Relaxed structures from a DFT study of these cases:
- a Si dangling bond (backed by two Si and one O) with added F near the interface of HfO2/nitrided SiO2 on Si(001)
- a Si dangling bond (backed by two Si and one O) near the interface of HfO2/nitrided SiO2 on Si(001)

They can include metastable forms and reference structures, such as a clean host or a free molecule. Learned potentials proposed many of the starting structures, and made any amorphous part.

A periodic cell (FH4Hf33N8O122Si124, net moment 1 μB), relaxed in HSE06:
292
Lattice="10.8885 0 0 0 10.8885 0 0.129 1.8907 38.3862" pbc="T T T"
O 0.248 6.125 0.02
O 2.24 8.253 0.047
Si 6.537 1.259 0.299
Si 1.692 2.243 0.261
Si 7.035 7.474 0.322
Si 9.166 9.771 0.327
Si 9.976 4.997 0.362
Si 4.726 10.566 0.432
Si 3.872 4.443 0.511
Si 1.233 7.177 0.819
Si 2.832 0.58 1.527
Si 5.561 3.15 1.512
Si 0.081 3.279 1.642
Si 8.248 5.966 1.642
Si 5.501 8.694 1.647
Si 8.143 0.423 1.774
Si 10.779 8.763 1.775
Si 2.752 5.875 1.98
Si 6.876 4.551 2.929
Si 1.427 10.124 2.938
Si 4.139 1.9 2.989
Si 9.582 1.88 2.963
Si 9.475 7.343 3.116
Si 4.163 7.363 3.077
Si 6.82 9.951 3.139
Si 1.352 4.513 3.207
Si 8.215 3.224 4.346
Si 5.447 0.505 4.378
Si 0.079 0.556 4.357
Si 5.544 5.946 4.357
Si 10.878 5.97 4.435
Si 2.741 8.733 4.359
Si 2.804 3.196 4.462
Si 8.17 8.658 4.521
Si 6.84 1.861 5.7
Si 4.164 4.614 5.737
Si 1.393 7.346 5.719
Si 9.595 10.066 5.734
Si 1.415 1.857 5.801
Si 9.542 4.582 5.76
Si 6.835 7.28 5.832
Si 4.092 10.065 5.757
Si 8.207 0.522 7.079
Si 0.033 3.242 7.135
Si 5.526 3.227 7.098
Si 2.772 6.001 7.078
Si 0.037 8.691 7.098
Si 5.463 8.714 7.123
Si 2.755 0.495 7.173
Si 8.243 5.945 7.162
Si 4.127 1.885 8.486
Si 9.545 1.858 8.463
Si 1.409 4.622 8.459
Si 6.908 4.573 8.469
Si 9.609 7.324 8.497
Si 4.1 7.384 8.463
Si 1.36 10.027 8.482
Si 6.866 10.057 8.468
F 4.244 4.705 8.672
Si 5.343 5.817 9.742
Si 5.492 0.531 9.846
Si 10.882 0.49 9.832
Si 8.228 3.239 9.839
Si 8.178 8.637 9.839
Si 2.698 8.656 9.826
Si 2.762 3.273 9.874
Si 0.094 5.962 9.883
Si 1.336 1.901 11.135
Si 6.8 7.191 11.1
Si 4.07 10.012 11.099
Si 6.81 1.971 11.212
Si 9.598 4.578 11.186
Si 9.562 9.977 11.18
Si 1.484 7.269 11.308
Si 4.065 4.631 11.355
Si 5.374 8.558 12.401
Si 2.704 11.397 12.421
Si 8.203 11.433 12.432
Si 8.25 5.942 12.539
Si 10.926 3.241 12.603
Si 0.066 8.629 12.585
Si 5.457 3.324 12.687
Si 2.821 5.959 12.851
Si 6.702 10.063 13.517
Si 3.976 1.876 13.811
Si 9.536 1.807 13.877
Si 1.431 10.04 13.85
Si 6.885 4.705 14.033
Si 9.64 7.252 13.967
Si 1.356 4.563 14.111
Si 4.314 7.335 14.173
Si 7.836 8.493 14.699
Si 5.193 11.157 14.932
Si 8.366 3.339 15.211
Si 3.027 9.004 15.23
Si 0.202 11.511 15.202
Si 2.416 2.828 15.304
Si 6.489 6.714 15.328
Si 10.587 5.594 15.495
O 9.5 4.41 15.603
O 4.147 10.125 15.632
O 1.274 1.725 15.775
H 8 9.142 16.007
O 5.977 1.012 16.11
O 10.355 10.709 16.419
H 3.096 3.31 16.525
O 7.836 2.738 16.629
O 2.276 8.576 16.611
O 7.247 6.738 16.87
O 10.79 5.872 17.102
Si 6.993 1.501 17.23
O 7.98 11.162 17.565
Si 9.391 10.382 17.665
O 2.277 6.28 17.819
O 4.45 7.81 17.824
O 9.222 8.749 17.803
Si 2.822 7.79 17.929
Si 7.953 7.73 17.998
O 6.051 2.007 18.437
Si 0.869 5.694 18.395
O 6.797 8.754 18.462
O 1.408 4.169 18.776
O 4.207 3.943 18.856
O 10.079 11.02 18.99
Si 5.411 8.22 19.064
Si 5.632 3.292 19.299
O 8.272 6.726 19.276
N 2.39 8.343 19.442
Si 2.792 4.225 19.644
N 6.882 4.331 19.591
O 0.26 6.4 19.732
O 2.726 11.078 19.847
O 5.719 6.881 19.934
O 4.818 9.413 19.961
Si 7.02 5.926 20.059
Si 3.219 9.579 20.222
O 8.39 1.906 20.313
Si 9.579 11.753 20.328
O 2.789 5.534 20.555
O 2.834 2.907 20.675
O 0.076 1.683 20.908
O 5.465 2.685 20.909
O 9.783 4.224 21.105
Hf 1.804 7.281 21.189
Hf 7.74 3.539 21.441
O 9.402 10.588 21.419
Hf 9.747 6.334 21.504
O 10.772 8.258 21.6
Hf 1.93 11.514 21.584
Si 4.068 2.767 21.732
N 7.588 5.705 21.662
Si 10.599 3.028 21.875
N 2.683 9.435 21.855
O 8.337 8.212 21.969
Si 9.586 9.2 22.181
O 0.649 5.887 22.304
O 3.589 1.405 22.486
O 1.063 3.328 22.633
O 9.328 2.501 22.734
O 4.076 3.977 22.804
O 2.982 6.75 22.857
O 5.478 8.16 23.048
Hf 7.118 7.144 23.251
O 7.009 3.408 23.389
Hf 2.149 4.949 23.414
O 1.368 11.304 23.507
O 9.22 6.335 23.652
Hf 3.644 8.53 23.671
O 9.701 9.594 23.753
O 1.455 8.371 24.314
Hf 8.363 2.301 24.541
Hf 5.349 4.125 24.548
Hf 3.073 1.27 24.589
O 4.941 2.114 24.628
O 6.383 5.882 24.761
O 7.109 11.57 24.759
Hf 0.568 9.994 24.95
O 1.082 5.651 24.981
O 3.592 10.275 25.035
O 2.049 3.011 25.056
O 3.607 4.912 25.137
O 7.501 8.295 25.057
O 9.817 11.833 25.082
O 9.908 3.657 25.186
Hf 9.939 5.646 25.339
Hf 8.313 10.096 25.35
O 3.741 7.644 25.501
Hf 0.333 2.291 25.966
Hf 1.945 7.233 26.007
O 1.499 11.501 26.009
O 9.949 9.47 26.287
O 7.709 2.586 26.431
Hf 5.778 1.418 26.476
Hf 6.91 6.864 26.541
O 5.33 3.598 26.616
O 8.491 5.754 26.627
O 3.658 1.613 26.698
Hf 3.22 3.783 26.842
O 1.435 9.072 26.756
O 10.872 6.693 27.044
Hf 3.065 10.398 27.199
O 5.582 8.191 27.343
O 7.698 10.897 27.276
O 10.234 1.81 27.628
O 1.399 3.241 27.591
O 2.615 5.934 27.633
O 5.098 10.638 27.555
O 5.849 5.769 27.931
O 8.094 8.222 27.998
Hf 10.086 8.486 27.994
Hf 8.294 1.829 28.257
O 6.22 1.958 28.42
Hf 6.567 9.556 28.539
Hf 4.395 7.173 28.633
O 3.086 8.79 28.639
O 1.92 11.226 28.671
O 3.883 3.822 28.839
Hf 5.934 3.916 28.808
Hf 0.894 5.729 28.862
Hf 0.727 1.975 29.196
O 7.922 3.6 29.337
O 10.315 10.016 29.267
O 0.552 7.667 29.351
O 10.706 4.074 29.533
O 5.619 8.308 29.84
Hf 1.524 9.593 29.935
O 9.524 1.698 29.966
O 2.065 5.673 30.348
O 4.642 6.052 30.342
O 7.371 10.481 30.28
O 1.99 2.872 30.609
Hf 3.42 4.375 30.797
O 5.508 3.571 30.888
Hf 9.303 3.675 30.916
O 0.833 11.612 30.939
O 8.823 5.575 31.155
O 3.004 9.803 31.173
Hf 9.719 10.923 31.202
O 0.164 9.273 31.644
Hf 5.49 7.467 31.732
Si 6.702 10.665 31.852
N 5.546 11.948 32.06
Si 6.027 2.659 32.152
O 7.705 2.77 32.306
Hf 1.178 2.273 32.395
O 0.156 4.125 32.355
N 5.716 9.385 32.378
Si 8.48 6.384 32.515
O 9.118 7.892 32.544
N 10.091 1.766 32.561
O 6.905 6.488 32.642
O 0.545 6.684 32.624
Hf 4 10.468 32.646
Si 10.712 8.139 32.732
N 8.169 10.984 32.658
O 3.079 3.867 32.812
O 4.011 6.967 32.9
Si 8.576 12.494 33.282
Si 10.885 5.359 33.387
O 5.557 3.431 33.498
O 2.59 12.054 33.486
O 9.291 5.579 33.685
O 2.938 9.499 34.016
Si 4.13 3.882 34.075
O 0.331 8.676 34.162
Si 3.974 6.808 34.496
O 0.714 5.046 34.806
Si 1.827 8.637 34.782
O 8.289 1.899 34.867
O 1.034 2.515 34.863
O 4.251 5.264 34.86
Si 2.49 1.752 35.013
O 2.483 7.175 35.008
O 3.659 2.822 35.209
O 5.138 7.695 35.223
Si 0.44 3.784 35.777
O 9.744 3.705 35.996
O 1.606 9.263 36.24
Si 8.679 2.527 36.327
O 2.53 11.663 36.251
Si 5.148 8.348 36.698
O 4.25 9.698 36.653
Si 2.736 10.195 36.881
O 7.393 3.099 37.156
O 1.222 3.725 37.169
O 6.594 8.747 37.291
O 9.55 12.393 37.259
H 9.602 6.375 37.447
H 4.615 12.111 37.402
O 4.497 7.251 37.666
O 2.927 5.272 38.281
O 8.265 10.48 38.272
